Relaxed crystal structures

Sr4Ta2Nb4O13 (I4/mmm), no spin, relaxed in r2SCAN:
{"group": "I4/mmm", "cell": {"a": 4.136, "c": 36.405}, "sites": [["Nb", "4c", 0, 0.5, 0], ["O", "2b", 0, 0, 0.5], ["Nb", "4e", 0, 0, 0.0541], ["O", "8g", 0, 0.5, 0.059], ["Sr", "4e", 0, 0, 0.3949], ["O", "4e", 0, 0, 0.1131], ["Ta", "4e", 0, 0, 0.166], ["O", "8g", 0, 0.5, 0.1668], ["O", "4e", 0, 0, 0.2207], ["Sr", "4e", 0, 0, 0.2875]]}

BaSrZrNbO6 (P4mm), relaxed in PBEsol:
{"group": "P4mm", "cell": {"a": 4.102, "c": 8.198}, "sites": [["Ba", "1a", 0, 0, 0], ["Sr", "1a", 0, 0, 0.5054], ["Zr", "1b", 0.5, 0.5, 0.2573], ["Nb", "1b", 0.5, 0.5, 0.7515], ["O", "1b", 0.5, 0.5, 0.999], ["O", "1b", 0.5, 0.5, 0.5105], ["O", "2c", 0.5, 0, 0.2628], ["O", "2c", 0.5, 0, 0.7496]]}

BaSrZrNbO6 (F-43m), relaxed in PBEsol:
{"group": "F-43m", "cell": {"a": 8.2}, "sites": [["Ba", "4a", 0, 0, 0], ["Sr", "4b", 0.5, 0.5, 0.5], ["Zr", "4c", 0.25, 0.25, 0.25], ["Nb", "4d", 0.75, 0.75, 0.75], ["O", "24g", 0.5046, 0.25, 0.25]]}
